Relaxed structures from a DFT study of the reaction Si-C + CH3OH → Si-OCH3 + H-C of one molecule with one Si-C bond in hydrogenated amorphous silicon carbonitride (SiCN:H) with 39% H (modelled as Si36N22C28H54)

They can include metastable forms, forms that only their symmetry keeps from distorting, and reference structures, such as a clean host or a free molecule. Many lattices were held, and may come from another functional. Learned potentials proposed many of the starting structures, and made any amorphous part.

A cell of the film with the gas or its products, at a minimum along the reaction's path (29 C, 58 H, 22 N, 1 O and 36 Si atoms), relaxed in r2SCAN+rVV10:
146
Lattice="11.5693 0.2679 -0.4327 0.2692 11.4984 0.0281 -0.4302 0.0328 11.6362" pbc="T T T"
Si 4.749 1.745 -0.133
H 5.568 7.938 -0.068
C 7.978 11.239 0.196
Si 8.925 1.162 0.411
H 0.479 5.423 0.418
C 5.38 6.983 0.433
N 5.031 3.312 0.63
H 0.502 3.565 0.556
H 8.438 3.604 0.55
H 3.698 9.847 0.665
C 0.332 2.512 0.756
H 11.438 8.601 0.767
H 4.915 11.095 0.892
Si 3.42 3.871 1.012
Si 1.907 1.596 1.12
Si 3.661 6.927 1.146
C 5.187 0.503 1.16
H 11.213 2.749 1.166
C 8.125 2.763 1.192
H 6.134 6.859 1.218
C 0.764 8.964 1.186
Si 0.42 10.796 1.208
C 10.248 0.421 1.621
Si 6.364 3.289 1.775
N 1.869 11.538 1.813
Si 7.038 11.205 1.866
H 10.8 1.297 1.993
C 3.28 5.358 2.03
H 8.676 2.922 2.137
C 2.937 2.531 2.26
H 6.574 4.682 2.253
H 4.036 9.07 2.359
H 11.503 7.046 2.482
Si 4.369 1.396 2.572
H 4.19 5.173 2.631
C 3.452 8.162 2.55
Si 1.652 8.566 2.793
N 6.285 9.951 2.857
N 7.819 0.489 3.079
N 5.75 2.316 3.094
H 6.858 9.134 3.072
H 9.644 9.86 3.272
Si 9.704 11.354 3.264
Si 2.046 5.612 3.477
C 0.852 7.031 3.452
Si 2.174 11.442 3.489
H 5.582 6.82 3.693
C 3.706 0.18 3.79
Si 2.061 2.759 3.87
N 1.092 4.199 3.893
N 1.532 9.904 3.922
N 1.048 1.335 4.128
Si 6.872 1.519 4.138
Si 4.271 7.425 4.09
Si 5.339 10.469 4.275
H 0.64 9.954 4.409
H 7.202 3.71 4.5
H 0.588 7.163 4.511
H 10.73 5.761 4.712
N 3.276 6.04 4.683
N 7.685 2.864 4.802
N 10.585 11.735 4.811
Si 11.371 1.625 4.894
N 10.472 3.117 4.899
H 5.399 4.567 5.032
Si -0.051 4.255 5.247
C 4.772 8.89 5.193
C 5.847 0.461 5.282
H 9.199 8.844 5.318
Si 4.074 1.138 5.364
C 3.199 2.877 5.379
Si 3.99 4.643 5.505
H 8.634 5.665 5.705
H 3.951 9.23 5.838
Si 8.983 3.193 5.868
H 5.579 8.564 5.869
H 8.147 10.146 5.888
H 1.192 9.264 5.998
C 9.053 9.575 6.122
H 6.354 0.267 6.233
Si 10.568 10.663 6.289
H 2.582 11.513 6.263
N 3.264 0.207 6.547
C 8.753 4.929 6.506
N 0.91 4.22 6.688
N 0.692 1.487 6.795
Si 1.902 2.797 6.84
H 1.459 5.069 6.835
H 0.133 8.224 6.92
C 0.519 9.256 6.859
H 8.881 9.013 7.046
H 7.84 4.943 7.115
H 9.585 5.251 7.142
N 8.56 2.105 7.214
H 7.547 2.286 7.207
N 3.891 4.977 7.186
H 3.978 5.936 7.507
H 5.441 2.994 7.672
C 10.639 11.55 7.969
H 7.554 10.866 8.057
Si 3.2 0.581 8.222
Si 4.278 3.696 8.293
H 2.812 8.619 8.261
Si 0.323 0.876 8.353
C 2.854 2.513 8.411
Si 1.586 9.461 8.391
Si 8.878 1.009 8.525
H 4.814 10.169 8.463
H 5.846 11.617 8.594
H 1.049 6.202 8.658
C 1.974 11.234 8.838
C 4.915 11.167 8.912
N 7.87 11.389 8.875
H -0.029 4.835 9.003
H 11.078 6.768 9.024
H 6.783 2.629 9.089
H 9.331 8.717 9.249
C 0.34 5.792 9.385
N 0.274 2.212 9.533
H 4.594 4.423 9.533
Si 10.965 10.419 9.503
N 0.63 8.913 9.755
Si 1.898 2.725 10.008
H 4.966 11.047 9.994
O 5.111 2.001 10.069
C 6.352 2.677 10.085
H 6.771 9.336 10.059
C 9.489 9.423 10.081
H 8.78 2.832 10.175
C 9.13 1.794 10.264
Si 7.881 10.302 10.267
H 6.244 3.723 10.391
Si 10.924 1.895 10.466
H 3.599 9.424 10.612
Si 2.031 11.311 10.679
H 7.009 2.181 10.768
H 9.781 8.804 10.932
Si 1.143 5.596 11.037
N 2.105 4.133 11.091
C 0.16 11.363 11.112
C 2.515 1.435 11.189
H 6.443 0.27 11.281
H 5.083 6.212 11.335
Si 1.403 8.596 11.301
C 2.832 9.769 11.314
N 2.034 7.008 11.491

A cell of the film after the reaction (29 C, 58 H, 22 N, 1 O and 36 Si atoms), relaxed in r2SCAN+rVV10:
146
Lattice="11.5693 0.2679 -0.4327 0.2692 11.4984 0.0281 -0.4302 0.0328 11.6362" pbc="T T T"
Si 4.701 1.733 -0.17
H 5.524 7.928 -0.098
C 7.931 11.227 0.16
Si 8.877 1.15 0.374
H 0.432 5.412 0.38
C 5.333 6.97 0.396
H 0.454 3.553 0.519
H 8.389 3.592 0.513
N 4.984 3.3 0.592
H 3.652 9.834 0.626
C 0.285 2.5 0.718
H 11.391 8.589 0.731
H 4.867 11.083 0.856
Si 3.372 3.859 0.974
C 5.139 0.491 1.123
Si 1.86 1.584 1.083
H 11.166 2.737 1.128
Si 3.614 6.915 1.109
C 0.717 8.952 1.149
C 8.077 2.751 1.156
H 6.087 6.839 1.179
Si 0.373 10.784 1.17
C 10.201 0.41 1.584
Si 6.316 3.277 1.738
Si 6.991 11.194 1.829
N 1.822 11.526 1.776
H 10.753 1.286 1.956
C 3.232 5.346 1.994
H 8.628 2.91 2.1
C 2.889 2.518 2.222
H 6.525 4.67 2.216
H 3.989 9.058 2.322
H 11.455 7.035 2.444
Si 4.321 1.384 2.535
C 3.405 8.15 2.514
H 4.143 5.161 2.595
Si 1.604 8.554 2.757
N 6.239 9.94 2.82
N 7.772 0.478 3.042
H 6.814 9.125 3.039
N 5.702 2.304 3.057
H 9.596 9.849 3.234
Si 9.657 11.342 3.227
Si 1.998 5.601 3.44
C 0.804 7.02 3.416
Si 2.126 11.43 3.452
H 5.534 6.807 3.657
C 3.659 0.168 3.753
Si 2.013 2.748 3.832
N 1.044 4.188 3.855
N 1.486 9.893 3.886
N 1 1.324 4.09
Si 6.824 1.508 4.101
Si 4.224 7.413 4.053
Si 5.292 10.458 4.239
H 0.596 9.941 4.378
H 7.152 3.699 4.466
H 0.539 7.15 4.474
N 3.227 6.029 4.647
H 10.681 5.748 4.673
N 7.637 2.854 4.766
Si 11.47 4.511 4.776
N 10.537 11.723 4.773
Si 11.324 1.613 4.856
N 10.423 3.105 4.861
H 5.35 4.555 4.992
C 5.799 0.45 5.245
C 4.727 8.878 5.156
Si 4.026 1.127 5.326
C 3.151 2.865 5.341
H 9.143 8.838 5.279
Si 3.942 4.631 5.467
H 8.587 5.654 5.671
Si 8.935 3.181 5.831
H 5.534 8.552 5.831
H 3.906 9.217 5.803
H 8.096 10.145 5.848
H 1.129 9.221 5.96
C 8.999 9.569 6.082
H 6.306 0.257 6.197
H 2.541 11.484 6.221
Si 10.518 10.651 6.251
N 3.217 0.195 6.509
C 8.707 4.916 6.472
N 0.861 4.207 6.65
N 0.644 1.475 6.758
Si 1.853 2.784 6.803
H 1.41 5.056 6.795
C 0.463 9.236 6.826
H 0.065 8.209 6.908
H 8.823 9.008 7.007
H 7.796 4.93 7.082
N 3.845 4.964 7.148
H 9.541 5.236 7.106
N 8.512 2.092 7.177
H 7.499 2.275 7.17
H 3.932 5.923 7.47
H 5.394 2.982 7.635
C 10.591 11.537 7.931
H 7.505 10.854 8.022
Si 3.151 0.569 8.184
H 2.763 8.605 8.22
Si 0.275 0.863 8.316
Si 4.231 3.683 8.255
C 2.806 2.501 8.373
Si 1.538 9.447 8.352
H 4.773 10.161 8.418
Si 8.83 0.996 8.489
H 1.008 6.187 8.62
H 5.797 11.612 8.554
C 1.926 11.221 8.8
N 7.823 11.376 8.839
C 4.869 11.157 8.871
H -0.074 4.823 8.965
H 11.036 6.757 8.982
H 6.736 2.611 9.053
H 9.283 8.705 9.21
C 0.296 5.779 9.345
N 0.227 2.2 9.495
H 4.546 4.41 9.495
Si 10.917 10.406 9.466
N 0.582 8.9 9.718
O 5.061 1.989 10.031
Si 1.85 2.712 9.97
C 6.304 2.663 10.047
H 6.723 9.324 10.024
C 9.441 9.41 10.044
H 4.922 11.034 9.953
H 8.732 2.82 10.138
C 9.082 1.782 10.227
Si 7.834 10.289 10.231
Si 10.876 1.883 10.429
H 6.198 3.71 10.351
H 3.552 9.411 10.573
Si 1.984 11.298 10.642
H 6.958 2.167 10.733
H 9.734 8.788 10.893
Si 1.097 5.584 10.999
N 2.058 4.121 11.054
C 0.112 11.351 11.074
H 6.397 0.257 11.245
C 2.467 1.423 11.151
H 5.032 6.205 11.292
Si 1.356 8.584 11.264
C 2.785 9.757 11.276
N 1.987 6.995 11.454

A cell of the film after the gas was taken out (28 C, 54 H, 22 N and 36 Si atoms), relaxed in r2SCAN+rVV10:
140
Lattice="11.5693 0.2679 -0.4327 0.2692 11.4984 0.0281 -0.4302 0.0328 11.6362" pbc="T T T"
C 7.779 11.011 0.126
Si 8.722 0.927 0.325
H 8.18 3.342 0.295
C 5.281 6.836 0.345
N 4.865 2.927 0.405
H 0.304 3.4 0.578
H 0.377 5.305 0.582
H 11.324 8.398 0.733
H 3.468 9.682 0.718
C 0.09 2.356 0.79
C 7.92 2.536 1.001
Si 3.319 3.616 0.959
Si 3.58 6.727 1.094
H 6.05 6.768 1.122
C 0.638 8.78 1.14
H 4.69 10.76 1.09
Si 1.671 1.447 1.202
H 10.925 2.647 1.16
Si 0.255 10.61 1.208
C 4.957 0.195 1.251
Si 6.18 3.021 1.569
C 10.344 11.731 1.594
Si 6.884 10.964 1.827
H 10.616 1.127 1.904
H 8.486 2.785 1.918
H 6.335 4.452 1.949
N 1.691 11.357 1.857
C 3.265 5.133 1.978
C 2.808 2.342 2.284
H 3.967 8.851 2.324
H 11.467 6.796 2.43
C 3.371 7.949 2.509
Si 4.216 1.182 2.619
H 4.181 4.981 2.576
Si 1.558 8.366 2.724
N 6.182 9.714 2.863
N 7.694 0.3 2.977
N 5.623 2.148 2.99
H 6.775 8.926 3.129
Si 9.588 11.193 3.239
H 9.534 9.705 3.306
Si 2.019 5.398 3.444
C 0.813 6.811 3.393
Si 2.021 11.248 3.536
H 5.533 6.668 3.684
N 1.364 9.693 3.835
Si 1.989 2.573 3.922
N 1.041 4.023 3.922
Si 6.777 1.36 4.01
C 3.824 11.502 3.952
Si 4.2 7.235 4.058
N 0.942 1.177 4.152
H 7.213 3.537 4.298
Si 5.246 10.296 4.261
H 0.537 6.94 4.449
N 7.626 2.684 4.673
H 10.665 5.629 4.696
N 3.238 5.829 4.667
Si 11.451 4.392 4.826
H 1.081 9.409 4.76
N 10.443 11.637 4.807
Si 11.278 1.492 4.916
N 10.401 2.995 4.928
H 5.349 4.327 4.996
C 5.814 0.296 5.181
C 4.649 8.716 5.189
H 9.442 8.559 5.267
Si 4.066 0.978 5.483
C 3.13 2.687 5.458
Si 3.964 4.448 5.52
H 8.485 5.508 5.579
Si 8.861 3.042 5.807
H 3.771 9.013 5.781
H 5.414 8.377 5.906
H 8.25 9.674 5.956
C 9.242 9.232 6.107
H 6.687 11.634 6.111
H 1.44 10.049 6.249
Si 10.565 10.54 6.247
H 0.704 8.427 6.337
C 8.572 4.787 6.399
N 0.838 4.117 6.705
N 0.641 1.354 6.817
H 1.389 4.966 6.841
C 0.702 9.432 6.783
Si 1.808 2.686 6.891
N 3.717 0.2 6.972
H 7.633 4.814 6.966
H 9.21 8.626 7.02
H 4.406 10.769 7.029
H 9.374 5.127 7.064
N 8.436 2.011 7.196
N 3.968 4.853 7.199
H 7.476 2.358 7.343
H 4.077 5.827 7.464
C 10.539 11.412 7.936
H 5.402 2.815 7.988
H 7.08 10.925 7.984
H 2.797 8.557 8.331
Si 0.238 0.75 8.371
Si 8.718 0.835 8.438
Si 4.222 3.64 8.405
Si 1.577 9.415 8.431
Si 3.202 0.692 8.521
C 2.72 2.527 8.504
H 0.686 5.996 8.731
H 11.189 4.927 8.768
N 7.663 11.243 8.754
C 1.96 11.176 8.916
H 10.792 6.608 9.213
H 9.184 8.527 9.205
H 5.484 1.029 9.346
N 0.094 2.079 9.549
C 0.036 5.618 9.526
Si 10.816 10.265 9.461
H 4.555 4.31 9.677
N 0.529 8.798 9.7
C 4.578 0.617 9.796
H 6.566 9.189 9.88
C 9.313 9.278 10
H 5.077 11.056 10.021
Si 1.69 2.606 10.075
H 8.422 2.57 10.102
Si 7.683 10.145 10.137
C 8.903 1.583 10.195
Si 10.704 1.746 10.462
H 3.488 9.374 10.664
Si 1.816 11.178 10.746
H 9.575 8.716 10.902
N 1.91 3.985 11.137
Si 0.962 5.445 11.119
C -0.046 11.201 11.111
C 2.219 1.29 11.279
H 5.012 6.056 11.264
Si 1.279 8.432 11.261
C 2.667 9.64 11.34
H 6.523 11.594 11.287
Si 4.056 1.31 11.457
N 1.916 6.843 11.466
H 4.987 7.82 11.456

A cell of the film with the gas or its products, at a minimum along the reaction's path (29 C, 58 H, 22 N, 1 O and 36 Si atoms), relaxed in r2SCAN+rVV10:
146
Lattice="11.2505 -0.0813 -0.3651 -0.0861 11.3931 0.3412 -0.3669 0.3356 11.7494" pbc="T T T"
Si 7.04 0.54 -0.123
H 3.617 1.012 0.139
H 9.163 2.992 0.12
C 9.446 4.051 0.094
Si 11.001 8.185 0.065
H 0.202 6.036 0.23
H 5.996 1.521 0.282
Si 4.044 6.464 0.283
Si 2.561 8.823 0.295
Si 5.462 9.139 0.315
H 9.289 9.741 0.374
N 9.504 8.785 0.634
N 1.028 9.416 0.807
Si 8.186 7.657 0.875
N 0.02 6.625 1.043
N 2.653 7.244 0.975
H 9.489 4.411 1.122
N 3.953 9.563 1.11
H 6.066 5.319 1.226
C 7.884 0.057 1.445
C 6.645 8.492 1.591
H 8.874 11.3 1.633
C 5.209 5.847 1.66
H 9.701 6.374 1.988
H 7.803 0.918 2.122
Si 1.386 6.841 2.083
H 4.626 5.101 2.219
N 8.766 6.717 2.228
Si 0.962 9.697 2.5
H 9.36 9.494 2.74
Si 7.139 9.943 2.71
H -0.03 10.767 2.724
Si 5.776 7.243 2.797
Si 3.98 9.46 2.884
H 5.402 0.112 2.985
H 11.027 4.741 2.953
N 0.578 8.106 3.056
H 2.059 1.263 3.207
N 2.172 5.826 3.206
H 4.198 3.135 3.32
N 2.439 10.074 3.331
H 9.73 1.191 3.499
H 9.425 4.319 3.544
N 4.252 7.816 3.538
C 5.472 10.431 3.512
H 1.806 4.961 3.601
C 8.674 9.367 3.596
C 10.491 4.332 3.812
Si 8.627 7.501 3.801
H 10.807 3.295 3.943
N 6.946 7.129 4.102
C 1.908 1.055 4.272
H 5.336 2.191 4.312
C 4.479 2.877 4.349
Si 3.104 6.756 4.376
C 9.398 0.785 4.46
H 0.906 1.421 4.522
H 6.112 5.046 4.526
H 8.341 1.048 4.595
H 5.503 10.303 4.604
Si 0.363 8.134 4.769
Si 9.571 10.324 4.892
Si 1.844 10.648 4.872
H 6.564 7.082 5.041
C 10.066 7.12 5.063
Si 3.035 2.129 5.239
H 9.958 1.295 5.255
Si 5.022 4.415 5.281
N 1.952 7.64 5.338
C 0.133 9.966 5.264
Si 10.573 5.34 5.381
N 1.953 3.433 5.495
N 3.695 5.56 5.507
H 1.045 3.077 5.788
H 8.342 4.642 6.086
Si 2.367 4.787 6.439
C 9.341 4.612 6.544
H 7.955 9.42 6.508
C 9.036 9.637 6.558
C 2.481 10.154 6.554
H 6.464 3.105 6.712
H 9.589 3.557 6.744
N 0.807 5.436 6.668
H 5.076 10.864 6.668
N 3.602 1.517 6.799
Si 9.943 7.99 6.788
C 5.64 3.803 6.947
Si 2.168 8.256 6.933
H 6.847 6.179 7.016
Si 0.675 10.154 7.083
Si 3.777 11.164 7.346
H 0.738 6.152 7.397
H 8.969 0.734 7.51
H 4.31 7.63 7.584
Si 4.271 2.843 7.791
C 0.478 8.388 7.75
H 6.432 8.544 7.893
Si 6.404 5.151 8.014
Si 9.362 10.725 8.037
C 3.081 4.303 8.087
N 9.076 7.182 8.103
Si 9.286 5.443 8.201
C 3.367 7.593 8.151
H 6.454 11.335 8.391
H 0.393 0.428 8.708
H 2.206 3.939 8.654
C -0.016 10.847 8.67
N 6.098 8.749 8.834
H 10.576 5.153 8.926
H 6.093 1.923 8.968
Si 3.648 5.854 9.014
N 3.862 10.617 8.993
H 8.041 3.581 9.063
C 7.868 4.669 9.081
N 5.386 5.986 9.138
C 5.038 2.017 9.251
Si 6.668 10.302 9.433
Si 3.552 8.919 9.502
Si 0.5 9.139 9.463
C 8.48 9.955 9.49
H -0.198 3.462 9.635
Si 8.909 8.1 9.619
O 0.15 2.556 9.667
Si 4.375 0.387 9.883
Si 5.976 7.42 9.959
H 5.009 2.717 10.098
N 10.579 8.308 10.126
N 2.02 9.11 10.315
H 8.997 10.439 10.326
H 2.478 1.807 10.355
H 9.786 1.798 10.455
C 10.883 1.816 10.459
H 7.621 1.593 10.725
H 0.002 0.87 10.806
H 1.938 5.56 10.814
C 3.037 5.567 10.771
C 7.679 7.163 10.838
C 2.927 0.972 10.911
Si 7.753 5.252 10.853
C 4.566 8.109 10.938
H 3.36 4.534 10.971
C 5.772 10.881 11.018
H 10.081 4.449 11.409
H 2.05 11.636 11.42
H 6.485 4.757 11.452
H -0.019 2.367 11.754

A cell of the film after the reaction (29 C, 58 H, 22 N, 1 O and 36 Si atoms), relaxed in r2SCAN+rVV10:
146
Lattice="11.2505 -0.0813 -0.3651 -0.0861 11.3931 0.3412 -0.3669 0.3356 11.7494" pbc="T T T"
Si 7.01 0.422 -0.126
H 9.149 2.827 -0.069
C 9.438 3.886 -0.073
Si 10.907 8.048 0.114
H 3.58 0.841 0.208
H 6.017 1.487 0.182
Si 2.485 8.659 0.337
H 0.01 5.865 0.364
Si 5.378 9.018 0.379
H 9.195 9.614 0.406
Si 4.067 6.326 0.467
N 9.414 8.662 0.678
N 11.154 6.427 0.777
Si 8.095 7.537 0.931
N 0.954 9.247 0.858
H 9.567 4.203 0.964
N 2.573 7.053 0.992
N 3.86 9.409 1.171
H 6.089 5.277 1.395
C 6.566 8.392 1.661
H 8.791 11.239 1.704
C 7.709 11.371 1.827
C 5.228 5.779 1.853
H 7.68 0.848 2.147
H 9.599 6.252 2.057
Si 1.299 6.708 2.142
N 8.668 6.609 2.296
H 4.65 5.005 2.374
Si 0.884 9.558 2.54
H 9.296 9.436 2.774
Si 7.063 9.86 2.751
H -0.102 10.634 2.75
Si 5.73 7.178 2.949
Si 3.895 9.333 2.947
H 11.036 4.586 2.955
H 2.116 1.021 3.105
N 0.509 7.978 3.12
H 4.098 3.129 3.271
N 2.103 5.707 3.268
H 5.211 11.401 3.333
N 2.353 9.925 3.376
H 9.384 4.247 3.454
C 5.384 10.334 3.547
H 9.64 1.095 3.553
H 1.761 4.825 3.644
N 4.17 7.708 3.647
C 8.609 9.292 3.626
C 10.431 4.224 3.786
Si 8.571 7.431 3.857
H 10.687 3.177 3.961
C 1.884 0.926 4.169
H 5.298 2.185 4.188
N 6.901 7.107 4.237
H 0.892 1.363 4.315
C 4.412 2.828 4.279
C 9.326 0.693 4.522
Si 3.001 6.638 4.462
H 5.965 5.046 4.582
H 5.421 10.235 4.641
H 8.274 0.966 4.678
Si 0.283 8.029 4.828
Si 9.492 10.23 4.94
Si 1.753 10.538 4.898
Si 3.017 1.974 5.147
C 10.001 7.027 5.098
H 6.558 7.017 5.188
H 9.908 1.199 5.303
Si 4.901 4.33 5.296
C 0.049 9.875 5.306
Si 10.447 5.221 5.367
N 1.845 7.5 5.419
N 1.9 3.232 5.5
N 3.551 5.421 5.599
H 0.978 2.858 5.713
H 8.097 4.802 5.758
C 9.004 4.58 6.338
H 9.072 3.488 6.472
Si 2.233 4.586 6.476
N 3.685 1.266 6.63
H 7.873 9.309 6.551
C 8.955 9.522 6.598
C 2.387 10.033 6.572
H 6.427 3.116 6.727
N 0.653 5.204 6.704
H 5.045 10.485 6.718
Si 9.868 7.875 6.83
C 5.514 3.701 6.939
H 6.588 6.129 7.023
Si 2.058 8.144 7
Si 0.593 10.068 7.13
Si 3.756 10.942 7.32
H 8.87 0.607 7.561
H 0.595 5.777 7.553
Si 4.262 2.538 7.677
H 4.251 7.564 7.652
C 0.379 8.315 7.792
H 6.237 8.456 7.925
C 2.879 3.755 8.045
Si 6.142 5.101 8.03
Si 9.015 5.272 8.055
N 8.989 7.036 8.122
Si 9.275 10.601 8.083
C 3.307 7.58 8.201
H 6.391 11.202 8.44
H 1.976 3.286 8.46
H 10.266 4.7 8.567
C -0.104 10.746 8.736
H 0.287 0.312 8.827
H 3.355 4.214 8.933
N 6.003 8.644 8.898
H 6.085 1.732 8.953
H 7.761 3.49 9.004
C 7.625 4.582 9.036
N 3.785 10.533 9.014
C 5.023 1.845 9.196
N 5.159 5.936 9.157
O 1.643 6.03 9.397
Si 3.336 6.057 9.394
Si 3.473 8.868 9.55
Si 0.416 9.024 9.515
C 8.409 9.813 9.531
Si 6.604 10.174 9.488
Si 8.827 7.95 9.644
Si 4.327 0.277 9.906
H 4.96 2.628 9.964
Si 5.872 7.296 9.992
H 0.774 4.273 10.114
N 10.496 8.172 10.173
C 0.838 5.349 10.333
H -0.156 5.782 10.259
N 1.944 9.035 10.365
H 8.94 10.284 10.364
H 2.507 1.787 10.453
H 7.658 1.354 10.702
Si 7.671 5.127 10.823
C 7.588 7.035 10.87
C 2.893 0.887 10.952
C 4.475 7.978 11.004
H 4.496 4.705 11.113
C 3.523 5.2 11.092
C 5.694 10.752 11.067
H 10.032 4.284 11.16
H 1.205 5.487 11.348
H 2.769 4.481 11.412
H 1.977 11.578 11.39
H 6.464 4.62 11.531

A cell of the film with the gas or its products, at a minimum along the reaction's path (29 C, 58 H, 22 N, 1 O and 36 Si atoms), relaxed in r2SCAN+rVV10:
146
Lattice="11.2505 -0.0813 -0.3651 -0.0861 11.3931 0.3412 -0.3669 0.3356 11.7494" pbc="T T T"
Si 7.122 0.244 -0.097
H 9.256 2.668 0.054
C 9.519 3.734 0.074
Si 11.039 7.89 0.108
H 3.651 0.717 0.194
H 1.314 3.169 0.199
H 6.118 1.278 0.268
H 0.236 5.733 0.284
Si 4.088 6.167 0.325
Si 2.604 8.523 0.344
Si 5.506 8.85 0.36
H 9.334 9.453 0.434
N 9.545 8.493 0.678
Si 8.227 7.364 0.919
N 1.071 9.113 0.856
H 1.49 1.609 1.03
N 2.699 6.945 1.035
H 9.598 4.046 1.117
N 0.057 6.331 1.091
C 1.507 2.694 1.173
H 6.14 5.062 1.234
N 3.994 9.27 1.155
C 6.689 8.202 1.636
O 2.786 3.048 1.683
C 5.272 5.554 1.69
H 8.919 11.017 1.71
C 7.839 11.159 1.838
H 0.699 2.967 1.864
H 9.735 6.072 2.03
H 2.706 3.906 2.147
Si 1.419 6.56 2.129
H 7.823 0.632 2.166
H 4.738 4.768 2.241
N 8.805 6.424 2.273
Si 1.002 9.402 2.546
Si 5.826 6.948 2.836
H 9.402 9.204 2.785
Si 7.179 9.653 2.757
H 0.014 10.474 2.772
Si 4.022 9.165 2.927
H 11.012 4.498 2.974
N 0.61 7.812 3.107
H 2.196 0.965 3.246
N 2.208 5.511 3.242
H 4.329 2.736 3.371
N 2.48 9.768 3.379
H 5.351 11.208 3.381
H 9.784 0.897 3.535
H 9.453 4.007 3.606
N 4.298 7.514 3.575
C 8.717 9.077 3.643
C 5.511 10.134 3.561
C 10.525 4.055 3.845
H 1.708 4.783 3.758
Si 8.67 7.211 3.845
H 10.884 3.029 3.949
N 6.989 6.839 4.146
C 1.984 0.761 4.3
C 4.569 2.554 4.425
Si 3.158 6.464 4.417
C 9.452 0.498 4.499
H 0.977 1.146 4.498
H 5.427 1.869 4.474
H 8.398 0.771 4.637
H 6.166 4.755 4.578
H 5.542 9.999 4.652
Si 0.404 7.846 4.821
Si 9.616 10.036 4.937
Si 1.892 10.359 4.918
H 6.605 6.791 5.085
C 10.108 6.833 5.11
H 10.021 1.007 5.289
Si 3.096 1.834 5.283
Si 5.077 4.114 5.326
C 0.179 9.68 5.314
Si 10.61 5.052 5.424
N 1.997 7.341 5.378
N 2.009 3.14 5.525
N 3.744 5.263 5.542
H 1.096 2.782 5.8
H 8.377 4.378 6.126
Si 2.414 4.492 6.474
C 9.376 4.328 6.582
H 8 9.135 6.555
C 9.082 9.35 6.603
C 2.526 9.861 6.601
N 0.851 5.137 6.699
H 5.119 10.582 6.72
H 6.507 2.815 6.77
H 9.606 3.268 6.771
Si 9.983 7.7 6.835
N 3.632 1.226 6.859
C 5.682 3.514 7
Si 2.213 7.963 6.975
H 6.878 5.896 7.055
Si 0.722 9.866 7.135
H 0.78 5.836 7.444
Si 3.818 10.874 7.399
H 9.017 0.441 7.56
H 4.355 7.346 7.623
Si 4.313 2.552 7.841
C 0.521 8.099 7.793
H 6.476 8.249 7.942
C 3.123 4.017 8.126
Si 6.447 4.866 8.057
N 9.114 6.892 8.144
Si 9.403 10.429 8.089
Si 9.342 5.148 8.25
C 3.413 7.305 8.191
H 6.495 11.045 8.439
H 2.24 3.674 8.694
C 0.026 10.549 8.733
N 6.137 8.457 8.882
H 6.133 1.649 9.038
H 10.631 4.864 8.959
N 3.9 10.326 9.045
H 8.081 3.295 9.098
C 7.91 4.382 9.116
Si 3.693 5.57 9.055
N 5.429 5.696 9.184
H 0.353 11.503 9.159
C 5.073 1.732 9.308
Si 3.596 8.625 9.548
Si 0.543 8.834 9.512
C 8.52 9.658 9.537
Si 6.707 10.009 9.48
Si 8.948 7.803 9.662
Si 6.019 7.127 10.007
H 5.027 2.429 10.155
N 10.619 8.007 10.171
Si 4.33 11.49 10.276
H 2.548 1.549 10.416
N 2.062 8.806 10.364
H 9.036 10.14 10.374
H 7.755 1.22 10.744
H 1.966 5.341 10.831
C 3.064 5.297 10.8
Si 7.798 4.951 10.89
C 7.721 6.867 10.885
C 2.963 0.687 10.961
H 3.336 4.256 11.029
C 4.609 7.819 10.985
C 5.814 10.591 11.065
H 10.129 4.169 11.346
H 2.063 11.371 11.448
H 6.536 4.453 11.497
